Relaxed crystal structures

GaSi64 (P-43m), relaxed in r2SCAN:
{"group": "P-43m", "cell": {"a": 10.92}, "sites": [["Ga", "1a", 0, 0, 0], ["Si", "4e", 0.1314, 0.1314, 0.1314], ["Si", "4e", 0.2556, 0.2556, 0.2556], ["Si", "4e", 0.625, 0.625, 0.625], ["Si", "4e", 0.7498, 0.7498, 0.7498], ["Si", "6f", 0.2545, 0, 0], ["Si", "6g", 0.2503, 0.5, 0.5], ["Si", "12h", 0.2504, 0.5, 0], ["Si", "12i", 0.1261, 0.1261, 0.6238], ["Si", "12i", 0.3763, 0.3763, 0.1246]]}

Ce4Ni3Ga16 (P4/mmm), relaxed in r2SCAN:
{"group": "P4/mmm", "cell": {"a": 6.139, "c": 11.07}, "sites": [["Ce", "4i", 0, 0.5, 0.1932], ["Ni", "1a", 0, 0, 0], ["Ni", "2e", 0, 0.5, 0.5], ["Ga", "2g", 0, 0, 0.228], ["Ga", "2h", 0.5, 0.5, 0.1999], ["Ga", "4j", 0.2832, 0.2832, 0], ["Ga", "8r", 0.253, 0.253, 0.3844]]}

Hf2GaSi (P21/m), relaxed in r2SCAN:
{"group": "P2_1/m", "cell": {"a": 5.321, "b": 3.753, "c": 7.54, "beta": 110.16}, "sites": [["Hf", "2e", 0.2052, 0.25, 0.4233], ["Hf", "2e", 0.7252, 0.25, 0.9318], ["Ga", "2e", 0.6218, 0.25, 0.2909], ["Si", "2e", 0.133, 0.25, 0.7914]]}

Cu7GaAl4 (P-1), relaxed in r2SCAN:
{"group": "P-1", "cell": {"a": 4.627, "b": 5.2, "c": 6.509, "alpha": 91.26, "beta": 103, "gamma": 90.39}, "sites": [["Cu", "1a", 0, 0, 0], ["Cu", "2i", 0.2132, 0.504, 0.6654], ["Cu", "2i", 0.2762, 0.768, 0.3371], ["Cu", "2i", 0.4957, 0.7488, 1.0004], ["Ga", "1c", 0, 0.5, 0], ["Al", "2i", 0.2229, 0.0082, 0.6808], ["Al", "2i", 0.2971, 0.2741, 0.3371]]}

Cu7GaAl4 (C2/m), relaxed in r2SCAN:
{"group": "C2/m", "cell": {"a": 12.113, "b": 4.054, "c": 8.804, "beta": 130.39}, "sites": [["Ga", "2a", 0, 0, 0], ["Cu", "2d", 0, 0.5, 0.5], ["Cu", "4i", 0.4287, 0, 0.7105], ["Cu", "4i", 0.6502, 0, 0.0922], ["Cu", "4i", 0.2246, 0, 0.3393], ["Al", "4i", 0.8765, 0, 0.4815], ["Al", "4i", 0.3037, 0, 0.1388]]}

NiGa5 (I4/mcm), relaxed in r2SCAN:
{"group": "I4/mcm", "cell": {"a": 6.276, "c": 9.604}, "sites": [["Ni", "4a", 0, 0, 0.25], ["Ga", "4c", 0, 0, 0], ["Ga", "16l", 0.1505, 0.6505, 0.1431]]}

NiGa5 (I4/mcm), relaxed in PBEsol:
{"group": "I4/mcm", "cell": {"a": 6.236, "c": 9.628}, "sites": [["Ni", "4a", 0, 0, 0.25], ["Ga", "4c", 0, 0, 0], ["Ga", "16l", 0.1508, 0.6508, 0.1425]]}
